Relaxed surfaces of BaMgBe4 (P6/mmm)

Miller indices refer to the conventional cell with roughly a = 4.0 Å, c = 7.5 Å. A slab's termination, or an adsorbate's site, needn't be the most stable one. Unless it was free, the lattice is the bulk crystal's, which may come from another functional.

A (0001) slab (4 Ba, 16 Be and 4 Mg atoms), relaxed in PBEsol:
24
Lattice="4.0269 0 0 0 6.9747 0 0 0 30.5423" pbc="T T F"
Ba 0 0 8.171
Be 2.013 1.128 10.41
Be 2.013 5.847 10.41
Be 0 2.276 10.508
Be 0 4.698 10.508
Mg 2.013 3.487 11.496
Mg 0 0 11.64
Be 2.013 1.19 12.69
Be 2.013 5.784 12.69
Be 0 2.355 12.776
Be 0 4.62 12.776
Ba 0 0 15.268
Ba 2.013 3.487 15.275
Be 2.013 1.133 17.766
Be 2.013 5.842 17.766
Be 0 2.297 17.852
Be 0 4.678 17.852
Mg 2.013 3.487 18.902
Mg 0 0 19.047
Be 2.013 1.211 20.035
Be 2.013 5.764 20.035
Be 0 2.359 20.132
Be 0 4.615 20.132
Ba 2.013 3.487 22.372

A (0001) slab (2 Ba, 8 Be and 2 Mg atoms), relaxed in PBEsol with the first 4 atoms held:
12
Lattice="4.0269 0 0 -2.0134 3.4874 0 0 0 27.9981" pbc="T T F"
Ba 0 0 12.727
Be 2.013 1.162 15.271
Be 0 2.325 15.271
Mg 0 0 16.412
Be 2.013 1.162 7.963
Be 0 2.325 7.963
Mg 0 0 9.003
Be 2.013 1.162 10.217
Be 0 2.325 10.217
Be 2.013 1.162 17.58
Be 0 2.325 17.58
Ba 0 0 19.955

A (10-13) slab (12 Ba, 48 Be and 12 Mg atoms), relaxed in PBEsol:
72
Lattice="8.0537 0 0 2.0134 12.798 0 0 0 27.8515" pbc="T T F"
Mg 8.051 4.627 7.529
Be 2.072 3.433 8.466
Be 5.977 3.43 8.46
Be 4.024 2.278 8.827
Be 8.052 2.263 8.769
Ba 2.03 7.497 8.897
Ba 6.026 7.513 8.891
Be 2.028 1.665 9.492
Be 6.021 1.665 9.493
Mg 4.014 11.963 9.66
Mg 8.067 11.962 9.655
Be 2.01 10.452 9.997
Be 6.043 10.482 9.996
Be 4.027 0.641 10.125
Be 8.053 0.691 10.132
Be 8.053 9.532 10.364
Be 4.028 9.559 10.403
Ba 8.049 4.418 10.849
Ba 4.03 4.461 10.866
Be 2.019 11.837 11.601
Be 6.034 11.818 11.627
Be 4.024 7.681 11.668
Be 8.057 7.68 11.651
Mg 6.042 9.249 12.102
Mg 2.012 9.254 12.109
Be 4.025 10.831 12.237
Be 8.055 10.814 12.194
Be 2.015 6.718 12.341
Be 6.038 6.723 12.341
Ba 2.018 1.412 12.802
Ba 6.034 1.405 12.806
Be 2.015 4.763 13.566
Be 6.039 4.763 13.565
Be 4.028 8.902 13.646
Be 8.053 8.899 13.645
Mg 4.027 6.372 13.936
Mg 8.054 6.364 13.916
Be 4.028 3.838 14.207
Be 8.052 3.835 14.205
Be 2.012 7.973 14.285
Be 6.042 7.973 14.286
Ba 2.009 11.324 15.05
Ba 6.047 11.331 15.046
Be 2.012 6.018 15.511
Be 6.042 6.014 15.511
Be 8.055 1.906 15.614
Be 4.025 1.922 15.658
Mg 2.015 3.483 15.742
Mg 6.038 3.487 15.749
Be 6.046 0.919 16.224
Be 4.024 5.056 16.2
Be 8.056 5.055 16.183
Be 2.008 0.9 16.25
Ba 4.031 8.318 17.002
Ba 8.05 8.275 16.985
Be 8.053 3.177 17.448
Be 4.027 3.204 17.488
Be 4.028 12.046 17.72
Be 8.054 12.096 17.726
Be 2.017 2.285 17.855
Be 6.037 2.255 17.855
Mg 4.014 0.774 18.197
Mg 8.066 0.774 18.192
Be 1.999 11.071 18.359
Be 6.06 11.072 18.358
Ba 1.996 5.24 18.955
Ba 6.055 5.224 18.96
Be 8.056 10.459 19.025
Be 4.029 10.474 19.083
Be 1.955 9.303 19.386
Be 6.104 9.307 19.391
Mg 4.029 8.11 20.322

A (10-11) slab (10 Ba, 40 Be and 10 Mg atoms), relaxed in PBEsol:
60
Lattice="8.0537 0 0 2.0134 8.1545 0 0 0 31.5618" pbc="T T F"
Mg 8.058 3.417 7.864
Be 2.234 2.272 8.678
Be 5.83 2.284 8.695
Ba 4.013 6.984 9.128
Ba 8.085 7.003 9.248
Be 4.032 3.477 9.414
Be 1.869 4.135 9.503
Be 6.196 4.141 9.523
Be 4.031 1.344 9.603
Be 8.063 1.615 9.591
Be 8.058 3.63 10.631
Mg 2.073 2.021 11.114
Mg 5.989 2.006 11.128
Be 4.018 0.264 11.564
Be 8.067 0.374 11.557
Be 8.061 2.42 12.612
Ba 5.948 5.221 12.597
Ba 2.106 5.265 12.562
Be 4.032 8.024 12.618
Be 8.053 7.988 12.624
Be 4.024 2.201 12.75
Be 2.022 1.895 13.665
Be 6.031 1.884 13.674
Mg 4.027 0.249 14.218
Mg 8.056 0.368 14.175
Be 4.001 6.996 14.801
Be 8.077 6.96 14.76
Be 6.042 0.897 15.739
Be 2.013 0.899 15.769
Ba 4.013 3.645 15.799
Ba 8.067 3.715 15.762
Be 2.014 6.462 15.793
Be 6.038 6.464 15.823
Be 4.003 0.401 16.802
Be 8.08 0.365 16.761
Mg 8.054 7.112 17.344
Mg 4.024 6.992 17.387
Be 2.005 5.465 17.896
Be 6.049 5.477 17.888
Be 8.057 5.16 18.811
Be 4.02 4.94 18.95
Be 2.009 7.491 18.944
Be 6.041 7.527 18.938
Ba 1.921 2.095 19
Ba 6.133 2.14 18.965
Be 4.014 6.987 20.005
Be 8.063 7.097 19.998
Mg 1.953 5.339 20.448
Mg 6.091 5.355 20.434
Be 4.023 3.731 20.931
Be 5.884 3.22 22.038
Be 4.018 5.746 21.971
Be 8.05 6.017 21.959
Be 2.158 3.226 22.058
Be 8.048 3.884 22.148
Ba 3.995 0.358 22.314
Ba 8.067 0.377 22.433
Be 1.793 5.088 22.884
Be 6.25 5.076 22.866
Mg 4.022 3.943 23.697

A (11-22) slab (6 Ba, 24 Be and 6 Mg atoms), relaxed in PBEsol:
36
Lattice="6.9747 0 0 0 8.3994 0 0 0 25.7291" pbc="T T F"
Be 1.062 1.523 8.247
Be 5.913 1.523 8.247
Ba 0 6.797 8.207
Mg 3.487 2.368 8.281
Be 1.064 3.419 9.147
Be 5.911 3.419 9.147
Be 2.354 0.327 9.621
Be 4.621 0.327 9.621
Ba 3.487 5.611 10.061
Mg 0 1.328 10.423
Be 2.35 2.324 10.682
Be 4.625 2.324 10.682
Be 1.164 7.674 11.355
Be 5.811 7.674 11.355
Mg 3.487 0.372 11.969
Ba 0 4.517 12.058
Be 1.17 1.303 12.616
Be 5.805 1.303 12.616
Be 2.318 6.808 13.113
Be 4.657 6.808 13.113
Ba 3.487 3.594 13.671
Mg 0 7.739 13.76
Be 2.324 0.437 14.375
Be 4.651 0.437 14.375
Be 1.138 5.787 15.047
Be 5.837 5.787 15.047
Mg 3.487 6.783 15.306
Ba 0 2.5 15.668
Be 1.133 7.784 16.109
Be 5.841 7.784 16.109
Be 2.423 4.692 16.582
Be 4.551 4.692 16.582
Mg 0 5.743 17.448
Ba 3.487 1.315 17.522
Be 2.426 6.588 17.482
Be 4.549 6.588 17.482

A (10-12) slab (5 Ba, 20 Be and 5 Mg atoms), relaxed in PBEsol with the first 11 atoms held:
30
Lattice="4.0269 0 0 0 10.1479 0 0 0 27.6212" pbc="T T F"
Be 2.013 8.061 12.122
Ba 0 0.56 13.026
Mg 2.013 5.634 13.026
Be 0 7.262 12.966
Be 0 4.006 13.086
Be 2.013 3.207 13.93
Be 0 5.664 14.655
Be 2.013 4.866 15.499
Be 2.013 1.61 15.619
Mg 0 3.238 15.559
Ba 2.013 8.312 15.559
Mg 2.013 0.322 7.851
Ba 0 5.554 7.887
Be 0 1.96 8.233
Be 0 8.827 8.227
Be 2.013 7.978 8.817
Be 0 0.328 9.622
Be 2.013 9.62 10.377
Ba 2.013 2.983 10.491
Be 2.013 6.375 10.496
Mg 0 8.014 10.544
Be 0 5.595 11.373
Be 0 0.899 16.635
Be 2.013 3.316 17.199
Be 2.013 0.757 17.673
Be 0 9.229 17.713
Be 0 2.664 18.048
Ba 0 5.8 18.16
Be 0 0.764 18.878
Mg 2.013 2.414 19.655
